Relaxed surfaces of KGaO2 (Pbca)

Miller indices refer to the conventional cell with roughly a = 5.5 Å, b = 11.1 Å, c = 15.8 Å. A slab's termination, or an adsorbate's site, needn't be the most stable one. Unless it was free, the lattice is the bulk crystal's, which may come from another functional.

A (001) slab (16 Ga, 16 K and 32 O atoms), relaxed in r2SCAN:
64
Lattice="5.5072 0 0 0 11.0456 0 0 0 30.9207" pbc="T T F"
K 4.005 0.138 8.023
O 3.46 2.971 8.048
K 4.256 5.661 8.023
O 4.801 8.493 8.048
Ga 1.988 3.21 8.916
Ga 0.766 8.733 8.916
O 0.917 4.654 9.108
O 1.836 10.177 9.108
O 1.513 1.992 10.181
O 1.24 7.515 10.181
K 4.611 2.957 10.507
K 3.65 8.48 10.507
Ga 1.382 0.199 10.558
Ga 1.372 5.722 10.558
O 3.118 5.222 10.908
O 5.143 10.745 10.908
O 0.362 5.372 12.065
O 2.391 10.895 12.065
Ga 4.184 0.09 12.443
Ga 4.077 5.613 12.443
K 1.702 2.974 12.643
K 1.052 8.497 12.643
O 4.655 1.795 12.989
O 3.606 7.318 12.989
O 3.637 4.487 13.845
O 4.624 10.01 13.845
Ga 4.365 2.891 14.435
Ga 3.896 8.414 14.435
K 1.386 0.205 14.498
K 1.368 5.728 14.498
O 0.454 3.346 15.245
O 2.299 8.869 15.245
O 3.208 2.177 15.676
O 5.053 7.7 15.676
K 4.14 5.318 16.423
K 4.121 10.841 16.423
Ga 1.611 2.632 16.486
Ga 1.142 8.155 16.486
O 0.883 1.036 17.076
O 1.871 6.558 17.076
O 1.901 3.728 17.932
O 0.852 9.251 17.932
K 4.455 2.548 18.278
K 3.806 8.071 18.278
Ga 1.43 5.432 18.477
Ga 1.324 10.955 18.477
O 3.116 0.151 18.856
O 5.145 5.674 18.856
O 0.364 0.301 20.012
O 2.389 5.824 20.012
K 1.857 2.565 20.414
Ga 4.135 5.324 20.362
K 0.896 8.088 20.414
Ga 4.125 10.847 20.362
O 4.267 3.531 20.74
O 3.994 9.054 20.74
O 3.671 0.869 21.812
O 4.59 6.392 21.812
Ga 4.741 2.313 22.005
Ga 3.52 7.835 22.005
O 0.707 2.552 22.873
K 1.251 5.384 22.898
O 2.047 8.075 22.873
K 1.502 10.907 22.898

A (001) slab (16 Ga, 16 K and 32 O atoms), relaxed in r2SCAN:
64
Lattice="5.5072 0 0 0 11.0456 0 0 0 30.2492" pbc="T T F"
K 1.476 2.605 7.846
O 2.331 5.42 7.829
K 1.277 8.128 7.846
O 0.423 10.943 7.829
Ga 3.915 5.383 8.51
Ga 4.345 10.906 8.51
O 4.885 3.914 8.923
O 3.376 9.437 8.923
O 3.513 1.249 9.326
O 4.747 6.772 9.326
Ga 4.31 2.687 10.167
K 1.242 5.374 10.227
Ga 3.95 8.21 10.167
K 1.511 10.897 10.227
O 0.27 2.068 11.103
O 2.484 7.591 11.103
O 3.06 3.406 11.309
O 5.2 8.929 11.309
K 4.2 0.17 12.167
Ga 1.523 2.882 12.185
K 4.061 5.693 12.167
Ga 1.231 8.404 12.185
O 0.76 4.447 12.811
O 1.994 9.97 12.811
O 1.923 1.803 13.627
O 0.83 7.326 13.627
K 4.388 2.915 14.09
K 3.872 8.438 14.09
Ga 1.498 0.083 14.158
Ga 1.255 5.606 14.158
O 3.033 5.298 14.55
O 5.228 10.821 14.55
O 0.279 5.298 15.7
O 2.474 10.821 15.7
Ga 4.252 0.083 16.091
Ga 4.009 5.606 16.091
K 1.635 2.915 16.159
K 1.119 8.438 16.159
O 4.677 1.803 16.622
O 3.584 7.326 16.622
O 3.513 4.447 17.438
O 4.747 9.97 17.438
K 1.446 0.17 18.082
Ga 4.276 2.882 18.064
K 1.308 5.693 18.082
Ga 3.985 8.404 18.064
O 0.307 3.406 18.94
O 2.447 8.929 18.94
O 3.023 2.068 19.146
O 5.237 7.591 19.146
K 3.996 5.374 20.022
K 4.265 10.897 20.022
Ga 1.557 2.687 20.082
Ga 1.197 8.21 20.082
O 0.76 1.249 20.923
O 1.994 6.772 20.923
O 2.131 3.914 21.326
O 0.622 9.437 21.326
Ga 1.162 5.383 21.739
Ga 1.592 10.906 21.739
K 4.23 2.605 22.403
O 5.084 5.42 22.42
K 4.031 8.128 22.403
O 3.177 10.943 22.42

A (011) slab (32 Ga, 32 K and 64 O atoms), relaxed in r2SCAN with the first 76 atoms held:
128
Lattice="5.5072 0 0 0 19.2922 0 0 0 34.5907" pbc="T T F"
K 3.846 15.072 12.02
K 1.416 10.175 12.059
K 4.415 5.627 12.308
K 1.416 0.742 12.365
O 4.676 11.376 12.688
O 0.928 16.033 12.689
O 4.579 2.939 12.846
O 0.831 7.597 12.846
K 1.093 13.345 13.227
K 4.091 18.23 13.17
K 1.661 3.9 13.514
K 4.091 8.797 13.476
Ga 3.939 11.821 14.328
O 2.328 10.923 14.426
O 3.681 13.642 14.359
Ga 1.304 16.626 14.399
O 3.075 6.572 14.516
O 0.831 18.407 14.514
Ga 4.322 2.341 14.566
Ga 1.304 7.091 14.558
O 3.179 0.903 14.688
O 3.075 16.487 14.9
O 0.322 5.648 15.162
O 0.425 1.939 15.375
Ga 1.568 0.501 15.496
O 3.584 3.727 15.549
Ga 4.058 15.043 15.504
O 0.322 15.562 15.546
O 5.082 11.211 15.636
Ga 4.058 5.508 15.664
O 0.928 8.493 15.704
Ga 1.185 10.314 15.735
K 4.415 18.235 16.548
K 1.337 13.337 16.587
K 3.846 8.789 16.836
K 1.337 3.904 16.893
O 3.584 14.538 17.216
O 1.826 19.195 17.217
O 3.681 6.101 17.374
O 1.923 10.759 17.374
K 4.17 2.1 17.698
K 1.661 16.507 17.755
K 1.093 7.062 18.042
K 4.17 11.96 18.004
Ga 1.449 0.496 18.927
Ga 4.322 14.983 18.856
O 4.579 16.804 18.887
O 1.923 2.277 19.042
O 5.185 9.735 19.044
O 0.425 14.085 18.954
Ga 3.939 5.503 19.094
Ga 1.449 10.254 19.086
O 5.082 4.065 19.216
O 5.185 0.357 19.428
O 2.432 8.81 19.69
O 2.328 5.101 19.903
Ga 1.185 3.663 20.024
Ga 4.203 18.205 20.032
O 4.676 6.889 20.077
O 2.432 18.724 20.074
Ga 4.203 8.67 20.192
O 1.826 11.655 20.232
O 3.179 14.373 20.164
Ga 1.568 13.476 20.263
K 3.846 2.104 21.076
K 1.416 16.499 21.115
K 1.416 7.066 21.421
K 4.415 11.951 21.364
O 0.928 3.065 21.745
O 4.676 17.7 21.744
O 4.579 9.263 21.902
O 0.831 13.921 21.902
K 4.091 5.262 22.226
K 1.093 0.377 22.283
K 4.091 15.122 22.532
K 1.661 10.224 22.57
K 3.702 2.254 7.957
K 3.766 16.228 8.2
O 2.125 4.292 8.272
O 3.648 18.909 8.336
K 4.616 5.405 8.435
K 1.11 0.458 9.061
Ga 1.59 3.888 9.93
O 1.938 15.292 9.914
O 5.277 3.362 9.954
O 0.144 7.405 9.975
O 4.731 10.39 9.969
Ga 3.907 18.545 10.073
Ga 4.434 8.668 10.209
Ga 1.396 13.636 10.2
O 4.987 17.017 10.306
O 5.174 13.339 10.419
O 2.489 2.405 10.636
O 2.465 12.414 10.944
O 2.947 8.177 11.042
Ga 4.233 11.847 10.957
Ga 1.14 16.705 10.962
O 2.332 18.069 10.964
O 4.728 0.559 11.078
Ga 4.264 2.354 11.125
O 1.856 5.254 11.235
Ga 1.503 7.016 11.199
O 3.651 0.75 23.355
Ga 4.004 18.28 23.392
Ga 1.244 3.65 23.466
O 0.779 5.445 23.512
O 2.56 17.12 23.549
O 3.175 7.228 23.626
Ga 4.367 8.591 23.628
O 3.042 12.882 23.646
Ga 1.275 13.449 23.634
O 3.018 3.599 23.955
O 0.334 11.958 24.172
O 0.52 8.28 24.284
Ga 4.111 11.66 24.39
Ga 1.073 16.628 24.382
Ga 1.6 6.751 24.517
O 0.23 2.643 24.637
O 0.776 14.906 24.622
O 5.364 17.891 24.616
Ga 3.917 2.116 24.661
O 3.569 10.004 24.677
K 4.398 5.546 25.53
K 0.891 0.6 26.156
O 3.382 1.712 26.319
O 1.86 6.387 26.255
K 1.741 9.069 26.391
K 1.805 3.75 26.633

A (102) slab (48 Ga, 48 K and 96 O atoms), relaxed in r2SCAN:
192
Lattice="11.0456 0 0 0 19.2743 0 0 0 29.0017" pbc="T T F"
K 9.17 0.87 7.562
K 7.399 10.507 7.562
O 0.274 2.18 7.733
O 5.249 11.817 7.733
K 0.663 4.745 7.823
O 3.22 6.4 7.848
K 4.86 14.382 7.823
O 2.303 16.037 7.848
K 3.438 9.088 8.018
K 2.085 18.725 8.018
K 5.254 5.039 8.074
K 0.269 14.676 8.074
O 8.736 4.89 9.191
O 7.832 14.527 9.191
O 7.477 2.108 9.261
O 9.091 11.746 9.261
Ga 0.304 1.683 9.444
O 0.814 7.035 9.433
O 5.781 9.501 9.444
Ga 5.219 11.32 9.444
O 4.709 16.672 9.433
O 10.787 19.138 9.444
Ga 2.599 6.462 9.517
Ga 2.924 16.099 9.517
Ga 5.797 1.763 9.742
O 4.602 3.059 9.744
Ga 10.771 11.4 9.742
O 0.92 12.696 9.744
Ga 8.106 6.437 9.777
Ga 8.462 16.074 9.777
O 6.361 6.643 10.034
O 10.207 16.28 10.034
Ga 8.534 3.347 10.208
Ga 8.035 12.984 10.208
O 1.881 1.721 10.407
O 9.104 7.734 10.446
O 3.642 11.359 10.407
O 7.465 17.371 10.446
O 2.425 4.856 10.492
O 3.098 14.493 10.492
O 5.417 0.251 10.57
O 10.129 2.569 10.573
O 3.599 7.589 10.641
Ga 10.939 8.039 10.6
Ga 5.342 8.151 10.594
O 0.106 9.889 10.57
O 6.44 12.206 10.573
O 1.924 17.226 10.641
Ga 5.629 17.676 10.6
Ga 0.181 17.788 10.594
Ga 2.972 3.136 10.721
Ga 2.551 12.773 10.721
K 8.597 0.331 11.386
K 7.972 9.968 11.386
K 11.041 4.97 11.474
K 5.528 14.608 11.474
K 5.355 4.866 11.689
K 0.167 14.503 11.689
O 7.767 3.766 11.846
O 8.801 13.403 11.846
K 2.519 9.595 12
K 3.004 19.232 12
O 0.436 7.558 12.293
O 5.774 8.747 12.303
O 5.087 17.195 12.293
O 10.795 18.384 12.303
O 3.5 2.929 12.507
O 2.023 12.567 12.507
K 0.247 1.736 12.799
K 5.275 11.373 12.799
K 5.777 1.632 12.93
K 2.735 6.333 12.865
K 8.101 6.795 12.881
K 10.792 11.269 12.93
K 2.788 15.97 12.865
K 8.468 16.432 12.881
Ga 8.196 3.483 13.65
Ga 8.372 13.12 13.65
O 1.129 4.252 13.835
O 5.633 6.308 13.842
O 9.315 8.951 13.764
O 4.394 13.889 13.835
O 10.936 15.946 13.842
O 7.254 18.588 13.764
Ga 11.006 8.222 13.935
Ga 5.563 17.859 13.935
O 8.882 1.803 13.963
Ga 5.436 8.139 14.013
O 7.687 11.441 13.963
Ga 0.087 17.776 14.013
Ga 2.68 3.268 14.127
Ga 2.843 12.905 14.127
O 9.25 4.823 14.329
O 7.319 14.46 14.329
O 6.579 3.564 14.542
O 1.056 9.612 14.46
O 9.989 13.201 14.542
O 4.466 19.249 14.46
O 3.727 8.353 14.672
O 1.796 17.99 14.672
Ga 8.366 0.271 14.875
Ga 8.203 9.908 14.875
O 2.164 1.736 15.039
Ga 10.958 5.038 14.988
O 3.359 11.373 15.039
Ga 5.61 14.675 14.988
Ga 5.483 4.954 15.067
Ga 0.04 14.591 15.067
O 3.792 4.225 15.238
O 0.11 6.868 15.16
O 6.651 8.924 15.167
O 1.731 13.863 15.238
O 5.413 16.505 15.16
O 9.917 18.562 15.167
Ga 2.849 0.056 15.352
Ga 2.673 9.693 15.352
K 5.269 1.907 16.071
K 2.578 6.381 16.121
K 8.257 6.843 16.137
K 0.254 11.545 16.071
K 2.945 16.018 16.121
K 8.311 16.48 16.137
K 10.798 1.803 16.203
K 5.77 11.441 16.203
O 7.546 0.61 16.495
O 9.022 10.247 16.495
O 0.251 4.429 16.699
O 5.959 5.618 16.709
O 5.272 14.066 16.699
O 10.61 15.255 16.709
K 8.042 3.581 17.002
K 8.526 13.218 17.002
O 2.244 9.411 17.156
O 3.279 19.048 17.156
K 10.878 8.31 17.312
K 5.69 17.947 17.312
K 5.518 8.206 17.527
K 0.005 17.843 17.527
K 2.449 3.208 17.615
K 3.074 12.845 17.615
Ga 8.074 0.403 18.281
Ga 8.495 10.04 18.281
O 0.917 0.97 18.429
O 5.629 3.288 18.432
Ga 10.865 5.026 18.408
Ga 5.416 5.138 18.402
O 9.121 5.587 18.361
O 4.606 10.607 18.429
O 10.94 12.925 18.432
Ga 5.704 14.663 18.408
Ga 0.106 14.775 18.402
O 7.447 15.224 18.361
O 7.948 8.32 18.51
O 8.621 17.957 18.51
O 9.165 1.818 18.595
O 3.581 5.442 18.556
O 7.404 11.455 18.595
O 1.942 15.079 18.556
Ga 2.512 0.192 18.793
Ga 3.011 9.829 18.793
O 0.838 6.533 18.968
O 4.684 16.17 18.968
Ga 2.583 6.739 19.225
Ga 2.94 16.376 19.225
O 6.443 0.48 19.258
Ga 5.248 1.776 19.26
O 10.125 10.117 19.258
Ga 0.274 11.413 19.26
Ga 8.121 6.714 19.485
Ga 8.447 16.351 19.485
Ga 10.742 1.856 19.558
O 0.258 3.676 19.557
O 6.337 6.141 19.569
Ga 5.827 11.493 19.558
O 5.264 13.313 19.557
O 10.232 15.778 19.569
O 3.568 1.431 19.74
O 1.954 11.068 19.74
O 3.213 8.286 19.811
O 2.309 17.923 19.811
K 10.777 8.137 20.927
K 5.792 17.774 20.927
K 8.961 4.088 20.984
K 7.608 13.725 20.984
O 8.743 6.776 21.154
K 6.186 8.431 21.178
O 7.826 16.413 21.154
K 10.382 18.068 21.178
O 10.772 1.359 21.268
O 5.797 10.996 21.268
K 1.876 2.669 21.439
K 3.647 12.306 21.439

A (010) slab (16 Ga, 16 K and 32 O atoms), relaxed in r2SCAN with the first 24 atoms held:
64
Lattice="5.5072 0 0 0 15.8172 0 0 0 26.9787" pbc="T T F"
O 2.328 8.137 11.306
O 5.082 15.589 11.306
O 3.681 2.496 11.651
O 0.928 5.413 11.651
O 4.676 9.503 12.472
O 1.923 14.223 12.472
K 1.337 0.97 13.303
K 4.091 6.938 13.303
O 2.432 11.299 13.255
O 5.185 12.427 13.255
Ga 4.058 2.989 13.392
Ga 1.304 4.92 13.392
Ga 4.203 10.897 13.587
Ga 1.449 12.828 13.587
O 0.322 3.39 13.724
O 3.075 4.518 13.724
K 1.416 8.879 13.676
K 4.17 14.847 13.676
O 3.584 1.594 14.506
O 0.831 6.314 14.506
O 4.579 10.404 15.328
O 1.826 13.321 15.328
O 0.425 0.228 15.672
O 3.179 7.68 15.672
K 3.657 8.101 8.103
K 0.903 15.625 8.103
O 2.091 3.355 8.323
O 4.845 4.554 8.323
Ga 3.846 3.073 8.519
Ga 1.092 4.836 8.519
O 4.55 1.54 8.967
O 1.797 6.369 8.967
O 3.712 10.264 9.599
O 0.958 13.462 9.599
O 2.166 0.348 10.289
O 4.919 7.561 10.289
K 1.11 10.88 10.441
K 3.864 12.846 10.441
Ga 3.839 0.896 10.657
Ga 1.086 7.012 10.657
K 0.968 2.643 10.882
K 3.722 5.266 10.882
Ga 3.906 9.047 10.882
Ga 1.152 14.679 10.882
Ga 4.355 1.138 16.097
Ga 1.602 6.771 16.097
K 1.785 10.551 16.096
K 4.539 13.174 16.096
Ga 4.421 8.805 16.322
Ga 1.668 14.921 16.322
K 1.643 2.971 16.537
K 4.397 4.938 16.537
O 0.588 8.256 16.689
O 3.342 15.469 16.689
O 4.549 2.355 17.38
O 1.795 5.554 17.38
O 3.71 9.448 18.012
O 0.957 14.277 18.012
Ga 4.415 10.981 18.46
Ga 1.662 12.744 18.46
O 0.663 11.263 18.656
O 3.416 12.462 18.656
K 4.604 0.193 18.876
K 1.85 7.716 18.876
